Relaxed crystal structures

ZrTi4N6 (Cmcm), relaxed in r2SCAN:
{"group": "Cmcm", "cell": {"a": 2.974, "b": 9.845, "c": 15.167}, "sites": [["Zr", "4c", 0, 0.1503, 0.25], ["Ti", "8f", 0, 0.1025, 0.6331], ["Ti", "8f", 0, 0.3655, 0.5462], ["N", "4a", 0, 0, 0], ["N", "4c", 0, 0.8118, 0.25], ["N", "8f", 0, 0.2689, 0.0852], ["N", "8f", 0, 0.46, 0.6626]]}

TaSi2N4 (P63/mmc), relaxed in r2SCAN:
{"group": "P6_3/mmc", "cell": {"a": 2.951, "c": 20.033}, "sites": [["Ta", "2b", 0, 0, 0.25], ["N", "4f", "1/3", "2/3", 0.1873], ["Si", "4f", "1/3", "2/3", 0.1005], ["N", "4f", "2/3", "1/3", 0.0768]]}

KTa4Si8N16 (P-6m2), relaxed in r2SCAN:
{"group": "P-6m2", "cell": {"a": 5.893, "c": 12.105}, "sites": [["K", "1b", 0, 0, 0.5], ["Ta", "1a", 0, 0, 0], ["Ta", "3j", 0.5004, 0.4996, 0], ["N", "6n", 0.1669, 0.8331, 0.1043], ["N", "2i", "2/3", "1/3", 0.1055], ["Si", "6n", 0.1673, 0.8327, 0.2446], ["Si", "2i", "2/3", "1/3", 0.247], ["N", "6n", 0.8342, 0.1658, 0.2909], ["N", "2h", "1/3", "2/3", 0.2895]]}

W9Si18N36F (P-6m2), relaxed in r2SCAN:
{"group": "P-6m2", "cell": {"a": 8.714, "c": 10.533}, "sites": [["F", "1b", 0, 0, 0.5], ["W", "3j", 0.1091, 0.8909, 0], ["W", "3j", 0.4444, 0.5556, 0], ["W", "3j", 0.7776, 0.2224, 0], ["N", "2g", 0, 0, 0.1226], ["N", "2h", "1/3", "2/3", 0.1175], ["N", "2i", "2/3", "1/3", 0.1176], ["N", "12o", 0.3334, 0.0001, 0.1166], ["Si", "2g", 0, 0, 0.3174], ["Si", "2h", "1/3", "2/3", 0.2828], ["Si", "2i", "2/3", "1/3", 0.2829], ["Si", "12o", 0.334, 0.0004, 0.2813], ["N", "6n", 0.222, 0.778, 0.3276], ["N", "6n", 0.5554, 0.4446, 0.3275], ["N", "6n", 0.885, 0.115, 0.3276]]}

W9Si18N36F (P3m1), relaxed in r2SCAN:
{"group": "P3m1", "cell": {"a": 8.686, "c": 11.725}, "sites": [["F", "1a", 0, 0, 0.4748], ["W", "3d", 0.1094, 0.8906, -0.0005], ["W", "3d", 0.4448, 0.5552, 0.0005], ["W", "3d", 0.7776, 0.2224, 0], ["N", "1a", 0, 0, 0.0976], ["N", "1b", "1/3", "2/3", 0.1067], ["N", "1c", "2/3", "1/3", 0.1059], ["N", "6e", 0.3323, 0.0008, 0.1063], ["Si", "1a", 0, 0, 0.3389], ["Si", "1b", "1/3", "2/3", 0.2553], ["Si", "1c", "2/3", "1/3", 0.2546], ["Si", "6e", 0.3314, 0.0002, 0.2544], ["N", "3d", 0.222, 0.778, 0.2965], ["N", "3d", 0.5553, 0.4447, 0.2947], ["N", "3d", 0.8877, 0.1123, 0.3016], ["N", "1a", 0, 0, 0.8896], ["N", "1b", "1/3", "2/3", 0.8946], ["N", "1c", "2/3", "1/3", 0.8936], ["N", "6e", 0.3339, 0.0003, 0.894], ["Si", "1a", 0, 0, 0.7417], ["Si", "1b", "1/3", "2/3", 0.7462], ["Si", "1c", "2/3", "1/3", 0.7453], ["Si", "6e", 0.3334, 0.0002, 0.7457], ["N", "3d", 0.2223, 0.7777, 0.7043], ["N", "3d", 0.5555, 0.4445, 0.7038], ["N", "3d", 0.8882, 0.1118, 0.7029]]}

CsNb6W3Si18N36 (P-6m2), relaxed in r2SCAN:
{"group": "P-6m2", "cell": {"a": 8.796, "c": 13.034}, "sites": [["Cs", "1b", 0, 0, 0.5], ["W", "1a", 0, 0, 0], ["W", "1c", "1/3", "2/3", 0], ["W", "1e", "2/3", "1/3", 0], ["Nb", "6l", 0.3345, 0.0025, 0], ["N", "6n", 0.1091, 0.8909, 0.0959], ["N", "6n", 0.4414, 0.5586, 0.0961], ["N", "6n", 0.7757, 0.2243, 0.0971], ["Si", "6n", 0.1113, 0.8887, 0.2273], ["Si", "6n", 0.4443, 0.5557, 0.2287], ["Si", "6n", 0.7774, 0.2226, 0.2293], ["N", "6n", 0.2218, 0.7782, 0.2675], ["N", "6n", 0.5552, 0.4448, 0.2678], ["N", "6n", 0.8892, 0.1108, 0.2686]]}

CsTa3W6Si18N36 (P-6m2), relaxed in r2SCAN:
{"group": "P-6m2", "cell": {"a": 8.741, "c": 13.023}, "sites": [["Cs", "1b", 0, 0, 0.5], ["Ta", "1a", 0, 0, 0], ["Ta", "1c", "1/3", "2/3", 0], ["Ta", "1e", "2/3", "1/3", 0], ["W", "6l", 0.3336, 0.0001, 0], ["N", "6n", 0.1123, 0.8877, 0.0957], ["N", "6n", 0.4457, 0.5543, 0.0961], ["N", "6n", 0.7792, 0.2208, 0.0963], ["Si", "6n", 0.1115, 0.8885, 0.2271], ["Si", "6n", 0.4445, 0.5555, 0.2285], ["Si", "6n", 0.7776, 0.2224, 0.2286], ["N", "6n", 0.2221, 0.7779, 0.2676], ["N", "6n", 0.5556, 0.4444, 0.2677], ["N", "6n", 0.8894, 0.1106, 0.2685]]}

CsTa3Mo6Si18N36 (P-6m2), relaxed in r2SCAN:
{"group": "P-6m2", "cell": {"a": 8.736, "c": 13.019}, "sites": [["Cs", "1b", 0, 0, 0.5], ["Ta", "1a", 0, 0, 0], ["Ta", "1c", "1/3", "2/3", 0], ["Ta", "1e", "2/3", "1/3", 0], ["Mo", "6l", 0.3337, 0.0001, 0], ["N", "6n", 0.1116, 0.8884, 0.0955], ["N", "6n", 0.445, 0.555, 0.0959], ["N", "6n", 0.7785, 0.2215, 0.0961], ["Si", "6n", 0.1115, 0.8885, 0.227], ["Si", "6n", 0.4445, 0.5555, 0.2284], ["Si", "6n", 0.7776, 0.2224, 0.2285], ["N", "6n", 0.2221, 0.7779, 0.2677], ["N", "6n", 0.5556, 0.4444, 0.2678], ["N", "6n", 0.8894, 0.1106, 0.2685]]}

RbTa3Mo6Si18N36 (P-6m2), relaxed in r2SCAN:
{"group": "P-6m2", "cell": {"a": 8.736, "c": 12.588}, "sites": [["Rb", "1b", 0, 0, 0.5], ["Ta", "1a", 0, 0, 0], ["Ta", "1c", "1/3", "2/3", 0], ["Ta", "1e", "2/3", "1/3", 0], ["Mo", "6l", 0.3337, 0.0002, 0], ["N", "6n", 0.1116, 0.8884, 0.0987], ["N", "6n", 0.445, 0.555, 0.0992], ["N", "6n", 0.7785, 0.2215, 0.0994], ["Si", "6n", 0.1116, 0.8884, 0.2347], ["Si", "6n", 0.4445, 0.5555, 0.2362], ["Si", "6n", 0.7776, 0.2224, 0.2364], ["N", "6n", 0.2221, 0.7779, 0.2767], ["N", "6n", 0.5556, 0.4444, 0.2769], ["N", "6n", 0.8895, 0.1105, 0.2779]]}

KTa4W8N16 (P-3m1), relaxed in r2SCAN:
{"group": "P-3m1", "cell": {"a": 5.796, "c": 12.724}, "sites": [["K", "1b", 0, 0, 0.5], ["Ta", "1a", 0, 0, 0], ["Ta", "3e", 0.5, 0, 0], ["N", "6i", 0.1669, 0.8331, 0.1182], ["N", "2d", "2/3", "1/3", 0.1175], ["W", "6i", 0.833, 0.167, 0.2283], ["W", "2d", "1/3", "2/3", 0.2293], ["N", "6i", 0.1661, 0.8339, 0.3166], ["N", "2d", "2/3", "1/3", 0.3155]]}

KTa12N16 (P-3m1), relaxed in r2SCAN:
{"group": "P-3m1", "cell": {"a": 6.105, "c": 12.274}, "sites": [["K", "1b", 0, 0, 0.5], ["Ta", "1a", 0, 0, 0], ["Ta", "3e", 0.5, 0, 0], ["N", "6i", 0.1674, 0.8326, 0.101], ["N", "2d", "2/3", "1/3", 0.1002], ["Ta", "6i", 0.8329, 0.1671, 0.2224], ["Ta", "2d", "1/3", "2/3", 0.228], ["N", "6i", 0.1655, 0.8345, 0.3078], ["N", "2d", "2/3", "1/3", 0.3057]]}

RbV3W6Si18N36 (P-6m2), relaxed in r2SCAN:
{"group": "P-6m2", "cell": {"a": 8.658, "c": 12.542}, "sites": [["Rb", "1b", 0, 0, 0.5], ["V", "1a", 0, 0, 0], ["V", "1c", "1/3", "2/3", 0], ["V", "1e", "2/3", "1/3", 0], ["W", "6l", 0.3336, 0.0001, 0], ["N", "6n", 0.1098, 0.8902, 0.0966], ["N", "6n", 0.4434, 0.5566, 0.0971], ["N", "6n", 0.7769, 0.2231, 0.0973], ["Si", "6n", 0.1113, 0.8887, 0.2331], ["Si", "6n", 0.4442, 0.5558, 0.2346], ["Si", "6n", 0.7773, 0.2227, 0.2348], ["N", "6n", 0.2218, 0.7782, 0.276], ["N", "6n", 0.5553, 0.4447, 0.2762], ["N", "6n", 0.8893, 0.1107, 0.2771]]}

RbTa3Mo6Si18N36 (P-6), relaxed in r2SCAN:
{"group": "P-6", "cell": {"a": 8.736, "c": 12.562}, "sites": [["Rb", "1b", 0, 0, 0.5], ["Mo", "1a", 0, 0, 0], ["Mo", "1c", "1/3", "2/3", 0], ["Mo", "1e", "2/3", "1/3", 0], ["Ta", "3j", 0.3336, 0.0002, 0], ["Mo", "3j", 0.6665, 0.0001, 0], ["N", "6l", 0.1098, 0.8884, 0.0989], ["N", "6l", 0.4433, 0.555, 0.0994], ["N", "6l", 0.7768, 0.2214, 0.0996], ["Si", "6l", 0.1115, 0.8884, 0.2352], ["Si", "6l", 0.4444, 0.5555, 0.2367], ["Si", "6l", 0.7774, 0.2224, 0.2369], ["N", "6l", 0.2221, 0.7781, 0.2773], ["N", "6l", 0.5556, 0.4446, 0.2775], ["N", "6l", 0.8895, 0.1106, 0.2785]]}

RbTa3Mo6Si18N36 (Amm2), relaxed in r2SCAN:
{"group": "Amm2", "cell": {"a": 12.576, "b": 8.734, "c": 15.128}, "sites": [["Rb", "2b", 0.5, 0, -0.0022], ["Ta", "2a", 0, 0, 0.0053], ["Ta", "4d", 0, 0.3253, 0.3305], ["Mo", "4d", 0, 0.3348, 0.0005], ["Mo", "4d", 0, 0.1687, 0.1661], ["Mo", "2a", 0, 0, 0.6658], ["Mo", "2a", 0, 0, 0.3346], ["N", "4c", 0.1002, 0, 0.1127], ["N", "8f", 0.0996, 0.3339, 0.1108], ["N", "8f", 0.1007, 0.1644, 0.277], ["N", "4c", 0.0988, 0, 0.7787], ["N", "4c", 0.0993, 0, 0.445], ["N", "8f", 0.0981, 0.3346, 0.4442], ["Si", "4c", 0.2362, 0, 0.1121], ["Si", "8f", 0.237, 0.3338, 0.1112], ["Si", "8f", 0.2378, 0.166, 0.2775], ["Si", "4c", 0.2358, 0, 0.7776], ["Si", "4c", 0.2368, 0, 0.4446], ["Si", "8f", 0.2341, 0.3328, 0.4442], ["N", "4c", 0.2778, 0, 0.8894], ["N", "8f", 0.2769, 0.333, 0.8891], ["N", "8f", 0.2781, 0.166, 0.0553], ["N", "4c", 0.2772, 0, 0.5555], ["N", "4c", 0.2801, 0, 0.222], ["N", "8f", 0.2771, 0.3334, 0.2222]]}
